Relaxed point defects in CaSn3Te4 (I4132)

Each is one defect in a periodic cell, named by the atoms that it adds and removes. Nearby atoms may have rearranged, and its site needn't be the most stable one. Unless it was free, the lattice is the bulk crystal's, which may come from another functional.

One Ca vacancy (Ca7Sn24Te32), relaxed in r2SCAN:
63
Lattice="0 0 -12.7872 0 12.7872 0 12.7872 12.7872 -12.7872" pbc="T T T"
Ca 11.217 17.552 -23.976
Sn 11.293 14.386 -20.885
Te 11.189 11.194 -20.751
Sn 8.035 17.606 -20.808
Te 11.158 17.576 -20.781
Te 8.004 20.763 -20.78
Ca 11.204 20.779 -20.795
Ca 7.991 7.993 -17.582
Te 7.979 11.19 -17.567
Te 4.77 14.401 -17.553
Sn 7.995 14.384 -17.58
Sn 11.238 17.537 -17.582
Te 7.97 17.582 -17.57
Te 11.189 20.797 -17.595
Sn 11.22 23.948 -17.626
Te 11.175 14.399 -17.539
Sn 4.828 17.55 -17.537
Te 4.788 4.794 -14.414
Sn 4.764 7.993 -14.353
Te 4.821 11.19 -14.379
Sn 7.949 11.22 -14.408
Ca 4.765 14.386 -14.357
Te 7.961 14.371 -14.362
Sn 11.303 14.351 -14.398
Ca 7.99 17.568 -14.37
Te 11.193 17.611 -14.384
Sn 11.176 20.737 -14.358
Te 8.002 20.768 -14.384
Sn 1.598 4.693 -14.279
Sn 1.562 11.18 -14.272
Te 11.224 11.226 -14.348
Te 1.617 4.832 -11.222
Sn 4.682 4.808 -11.151
Te 4.802 7.949 -11.198
Sn 1.595 7.991 -11.174
Te 1.632 11.152 -11.209
Te 8.033 11.177 -11.177
Sn 4.691 11.292 -11.189
Sn 11.176 11.303 -11.225
Te 4.83 14.351 -11.17
Sn 7.992 14.396 -11.199
Te 11.152 14.366 -11.154
Te 8.019 17.56 -11.173
Te 11.206 20.749 -11.205
Sn 8.001 20.778 -11.189
Sn 4.807 14.42 -8.109
Te 1.562 1.618 -7.955
Sn 1.633 4.681 -7.978
Te 4.754 4.756 -8.03
Te 1.613 8.022 -8.016
Sn 4.764 8.036 -7.977
Ca 1.597 11.219 -8.023
Te 4.792 11.159 -7.999
Sn 7.992 11.229 -8.031
Te 7.947 14.373 -7.98
Te 1.58 4.806 -4.838
Sn 1.6 7.995 -4.792
Te 4.793 8.005 -4.807
Te 1.582 11.211 -4.826
Ca 4.779 11.204 -4.796
Sn 1.615 14.376 -4.793
Te 1.578 1.633 -1.632
Te 1.606 8.034 -1.61
